Relaxed structures: Pt3Sn(111) on TiO2(001) (anatase structure)

The metal film is strained to fit the substrate, and the learned potential PET-MAD placed it. DFT then relaxed the substrate's upper half and the film's two nearest planes, with the rest of the film rigid.

The substrate's slab alone (72 O and 36 Ti atoms), relaxed in r2SCAN+rVV10:
108
Lattice="3.7757 3.7757 0 -15.1026 18.8783 0 0 0 28.8355" pbc="T T F"
O 0.001 1.686 5.5
O -3.775 5.462 5.5
O 0.001 5.462 5.5
O -3.775 9.238 5.5
O -7.551 13.013 5.5
O -3.775 13.013 5.5
O -11.326 16.789 5.5
O -7.551 16.789 5.5
O -11.326 20.564 5.5
Ti 0.001 0.037 6.056
Ti 0.001 3.813 6.056
Ti -3.775 7.588 6.056
Ti 0.001 7.588 6.056
Ti -7.551 11.364 6.056
Ti -3.775 11.364 6.056
Ti -11.326 15.139 6.056
Ti -7.551 15.139 6.056
Ti -11.326 18.915 6.056
O -1.887 3.582 6.419
O 1.888 3.582 6.419
O -5.663 7.357 6.419
O -1.887 7.357 6.419
O -5.663 11.133 6.419
O -9.439 14.909 6.419
O -5.663 14.909 6.419
O -13.214 18.684 6.419
O -9.439 18.684 6.419
O 0 0.092 7.98
O 0.001 3.867 7.98
O -3.775 7.643 7.98
O 0 7.643 7.98
O -7.551 11.419 7.98
O -3.775 11.419 7.98
O -11.326 15.194 7.98
O -7.551 15.194 7.98
O -11.326 18.97 7.98
Ti -1.887 3.743 8.373
Ti 1.889 3.743 8.373
Ti -5.662 7.518 8.373
Ti -1.887 7.518 8.373
Ti -5.662 11.294 8.373
Ti -9.438 15.07 8.373
Ti -5.662 15.07 8.373
Ti -13.214 18.845 8.373
Ti -9.438 18.845 8.373
O 1.888 1.888 8.784
O -1.888 5.663 8.784
O 1.888 5.663 8.784
O -5.663 9.439 8.784
O -1.888 9.439 8.784
O -9.439 13.215 8.784
O -5.663 13.215 8.784
O -13.215 16.99 8.784
O -9.439 16.99 8.784
O -1.812 3.788 10.348
O 2.001 3.805 10.333
O -5.658 7.541 10.356
O -1.843 7.551 10.352
O -5.675 11.306 10.356
O -9.411 15.04 10.353
O -5.746 15.068 10.354
O -9.663 18.817 10.381
O -13.098 18.884 10.387
Ti -9.542 16.997 10.737
Ti -1.815 5.677 10.77
Ti 1.997 5.694 10.784
Ti -5.662 9.436 10.769
Ti -1.854 9.443 10.767
Ti -9.487 13.2 10.76
Ti -5.692 13.204 10.77
Ti -13.269 17.054 10.784
Ti -13.102 20.837 10.827
O -11.393 16.487 11.069
O 0.096 1.892 11.201
O -3.735 5.614 11.162
O 0.072 5.634 11.176
O -3.765 9.364 11.157
O -7.604 13.059 11.156
O -3.798 13.133 11.155
O -7.661 16.887 11.151
O -11.25 20.79 11.269
O -1.817 2.273 12.696
O 1.966 2.501 12.674
O -1.841 5.92 12.702
O -5.669 9.529 12.714
O -1.866 9.601 12.711
O -9.529 13.088 12.713
O -5.706 13.235 12.719
O -9.626 16.92 12.764
O -13.012 17.299 12.778
Ti -11.402 16.363 12.939
Ti -7.636 16.65 13.035
Ti 0.113 2.342 13.12
Ti -3.733 5.739 13.069
Ti 0.075 5.888 13.084
Ti -3.763 9.408 13.068
Ti -7.601 12.994 13.066
Ti -3.794 13.102 13.072
Ti -11.221 21.526 13.316
O -3.755 7.72 13.631
O -7.581 11.315 13.642
O -3.781 11.412 13.62
O -11.478 14.755 13.632
O -7.683 14.967 13.608
O 0.063 4.224 13.749
O 0.045 7.825 13.662
O 0.168 0.747 13.866
O -11.306 20.504 14.565

The strained film alone (60 Pt and 20 Sn atoms), relaxed in r2SCAN+rVV10:
80
Lattice="3.7757 3.7757 0 -15.1026 18.8783 0 0 0 28.8355" pbc="T T F"
Sn 1.856 5.802 15.783
Sn -3.429 7.314 15.773
Sn -4.938 12.598 15.773
Sn -10.232 14.1 15.761
Sn -11.744 19.384 15.802
Pt -10.988 16.738 16.148
Pt 0.73 1.269 16.18
Pt 2.616 3.163 16.174
Pt -0.03 3.912 16.172
Pt -2.676 4.668 16.169
Pt -0.794 6.559 16.169
Pt -6.07 8.07 16.168
Pt -1.54 9.202 16.171
Pt -4.183 9.96 16.171
Pt -6.828 10.711 16.169
Pt -7.58 13.347 16.178
Pt -5.697 15.243 16.172
Pt -8.344 15.986 16.194
Pt -13.627 17.491 16.169
Pt -9.104 18.625 16.173
Sn -2.681 10.332 18.443
Sn -14.762 18.639 18.445
Sn -1.172 5.049 18.45
Sn -7.965 11.845 18.454
Sn -9.474 17.132 18.465
Pt -0.426 2.405 18.562
Pt 1.47 4.296 18.566
Pt -3.811 5.809 18.564
Pt 0.719 6.933 18.57
Pt -1.931 7.692 18.566
Pt -4.567 8.442 18.574
Pt -7.215 9.202 18.565
Pt -5.321 11.095 18.56
Pt -6.074 13.73 18.569
Pt -8.727 14.48 18.566
Pt -11.357 15.243 18.564
Pt -6.837 16.38 18.561
Pt -12.116 17.892 18.559
Pt -10.235 19.773 18.567
Pt -12.876 20.523 18.571
Sn 1.089 2.79 20.955
Pt -1.554 3.545 20.955
Pt 2.977 4.678 20.955
Pt 0.334 5.433 20.955
Pt -2.309 6.188 20.955
Pt -4.952 6.943 20.955
Sn -0.421 8.076 20.955
Pt -3.065 8.831 20.955
Sn -5.707 9.586 20.955
Pt -3.82 11.474 20.955
Pt -6.463 12.229 20.955
Pt -9.106 12.985 20.955
Pt -4.575 14.117 20.955
Sn -7.218 14.872 20.955
Pt -9.861 15.628 20.955
Sn -12.504 16.383 20.955
Pt -7.973 17.515 20.955
Pt -10.616 18.27 20.955
Pt -13.259 19.026 20.955
Pt -11.371 20.913 20.955
Pt 0.711 1.28 23.27
Pt 2.599 3.168 23.27
Pt -0.044 3.923 23.27
Pt -2.687 4.678 23.27
Sn 1.844 5.811 23.27
Pt -0.799 6.566 23.27
Sn -3.442 7.321 23.27
Pt -6.085 8.076 23.27
Pt -1.554 9.209 23.27
Pt -4.197 9.964 23.27
Pt -6.84 10.719 23.27
Sn -4.952 12.607 23.27
Pt -7.595 13.362 23.27
Sn -10.238 14.117 23.27
Pt -5.707 15.25 23.27
Pt -8.35 16.005 23.27
Pt -10.993 16.76 23.27
Pt -13.636 17.515 23.27
Pt -9.106 18.648 23.27
Sn -11.749 19.403 23.27

The substrate's slab alone (72 O and 36 Ti atoms), relaxed in r2SCAN+rVV10:
108
Lattice="3.7757 3.7757 0 -15.1026 18.8783 0 0 0 28.8355" pbc="T T F"
O 0.001 1.686 5.5
O -3.775 5.462 5.5
O 0.001 5.462 5.5
O -3.775 9.238 5.5
O -7.551 13.013 5.5
O -3.775 13.013 5.5
O -11.326 16.789 5.5
O -7.551 16.789 5.5
O -11.326 20.564 5.5
Ti 0.001 0.037 6.056
Ti 0.001 3.813 6.056
Ti -3.775 7.588 6.056
Ti 0.001 7.588 6.056
Ti -7.551 11.364 6.056
Ti -3.775 11.364 6.056
Ti -11.326 15.139 6.056
Ti -7.551 15.139 6.056
Ti -11.326 18.915 6.056
O -1.887 3.582 6.419
O 1.888 3.582 6.419
O -5.663 7.357 6.419
O -1.887 7.357 6.419
O -5.663 11.133 6.419
O -9.439 14.909 6.419
O -5.663 14.909 6.419
O -13.214 18.684 6.419
O -9.439 18.684 6.419
O 0 0.092 7.98
O 0.001 3.867 7.98
O -3.775 7.643 7.98
O 0 7.643 7.98
O -7.551 11.419 7.98
O -3.775 11.419 7.98
O -11.326 15.194 7.98
O -7.551 15.194 7.98
O -11.326 18.97 7.98
Ti -1.887 3.743 8.373
Ti 1.889 3.743 8.373
Ti -5.662 7.518 8.373
Ti -1.887 7.518 8.373
Ti -5.662 11.294 8.373
Ti -9.438 15.07 8.373
Ti -5.662 15.07 8.373
Ti -13.214 18.845 8.373
Ti -9.438 18.845 8.373
O 1.888 1.888 8.784
O -1.888 5.663 8.784
O 1.888 5.663 8.784
O -5.663 9.439 8.784
O -1.888 9.439 8.784
O -9.439 13.215 8.784
O -5.663 13.215 8.784
O -13.215 16.99 8.784
O -9.439 16.99 8.784
O -1.888 3.776 10.367
O 1.888 3.776 10.367
O -5.663 7.551 10.367
O -1.888 7.551 10.367
O -5.663 11.327 10.367
O -9.439 15.103 10.367
O -5.663 15.103 10.367
O -13.215 18.878 10.367
O -9.439 18.878 10.367
Ti -1.888 5.63 10.777
Ti 1.888 5.63 10.777
Ti -5.663 9.406 10.777
Ti -1.888 9.406 10.777
Ti -9.439 13.181 10.777
Ti -5.663 13.181 10.777
Ti -13.214 16.957 10.777
Ti -9.439 16.957 10.777
Ti -13.214 20.733 10.777
O 0 1.979 11.169
O -3.776 5.755 11.169
O 0 5.755 11.169
O -7.551 9.531 11.169
O -3.776 9.531 11.169
O -7.551 13.306 11.169
O -11.327 17.082 11.169
O -7.551 17.082 11.169
O -11.327 20.858 11.169
O -1.887 5.468 12.731
O 1.888 5.468 12.731
O -5.663 9.244 12.731
O -1.887 9.244 12.731
O -9.439 13.02 12.731
O -5.663 13.02 12.731
O -13.214 16.795 12.731
O -9.439 16.795 12.731
O -13.214 20.571 12.731
Ti 0 1.923 13.093
Ti -3.775 5.699 13.093
Ti 0 5.699 13.093
Ti -7.551 9.474 13.093
Ti -3.775 9.474 13.093
Ti -7.551 13.25 13.093
Ti -11.327 17.026 13.093
Ti -7.551 17.026 13.093
Ti -11.327 20.801 13.093
O 0.001 3.572 13.649
O -3.775 7.348 13.649
O 0.001 7.348 13.649
O -7.551 11.124 13.649
O -3.775 11.124 13.649
O -11.326 14.899 13.649
O -7.551 14.899 13.649
O -11.326 18.675 13.649
O -11.326 22.451 13.649

The strained film alone (60 Pt and 20 Sn atoms), relaxed in r2SCAN+rVV10:
80
Lattice="3.7757 3.7757 0 -15.1026 18.8783 0 0 0 28.8355" pbc="T T F"
Sn 1.036 5.051 15.321
Sn -4.25 6.561 15.321
Sn -5.76 11.847 15.321
Sn -7.271 17.133 15.321
Sn -12.556 18.643 15.321
Pt -0.101 0.52 15.761
Pt 1.791 2.406 15.761
Pt -0.848 3.162 15.759
Pt -1.611 5.806 15.761
Pt 0.281 7.692 15.761
Pt -2.358 8.448 15.759
Pt -5.005 9.202 15.761
Pt -7.644 9.958 15.759
Pt -3.122 11.092 15.761
Pt -8.408 12.602 15.761
Pt -6.515 14.488 15.761
Pt -9.155 15.244 15.759
Pt -11.801 15.999 15.761
Pt -9.918 17.888 15.761
Pt -10.665 20.53 15.759
Sn -1.969 4.287 18.043
Sn -3.479 9.573 18.043
Sn -8.765 11.083 18.043
Sn -10.275 16.369 18.043
Sn -11.785 21.655 18.043
Pt -1.221 1.645 18.143
Pt 0.674 3.539 18.141
Pt -0.077 6.171 18.145
Pt -2.731 6.931 18.143
Pt -5.363 7.681 18.145
Pt -0.836 8.825 18.141
Pt -6.122 10.335 18.141
Pt -4.241 12.217 18.143
Pt -6.873 12.967 18.145
Pt -9.527 13.727 18.143
Pt -7.632 15.621 18.141
Pt -12.918 17.131 18.141
Pt -8.383 18.253 18.145
Pt -11.037 19.013 18.143
Pt -13.669 19.763 18.145
Sn 0.305 2.015 20.535
Pt 2.192 3.903 20.535
Pt -0.451 4.658 20.534
Pt -3.094 5.413 20.535
Pt 1.437 6.546 20.535
Sn -1.206 7.301 20.535
Pt -3.849 8.056 20.535
Sn -6.492 8.812 20.535
Pt -1.961 9.944 20.534
Pt -4.604 10.699 20.535
Pt -7.247 11.455 20.534
Pt -5.359 13.342 20.535
Sn -8.002 14.097 20.535
Pt -10.645 14.853 20.535
Pt -6.114 15.985 20.535
Pt -8.757 16.74 20.534
Pt -11.4 17.496 20.535
Pt -14.043 18.251 20.534
Sn -9.512 19.383 20.535
Pt -12.155 20.139 20.535
Pt -0.073 0.505 22.849
Pt 1.815 2.393 22.849
Pt -0.828 3.148 22.849
Sn 1.06 5.036 22.849
Pt -1.583 5.791 22.849
Sn -4.226 6.546 22.849
Pt 0.305 7.679 22.849
Pt -2.338 8.434 22.849
Pt -4.981 9.189 22.849
Pt -7.624 9.944 22.849
Pt -3.094 11.077 22.849
Sn -5.736 11.832 22.849
Pt -8.379 12.587 22.849
Pt -6.492 14.475 22.849
Pt -9.135 15.23 22.849
Pt -11.778 15.985 22.849
Sn -7.247 17.118 22.849
Pt -9.89 17.873 22.849
Sn -12.533 18.628 22.849
Pt -10.645 20.516 22.849
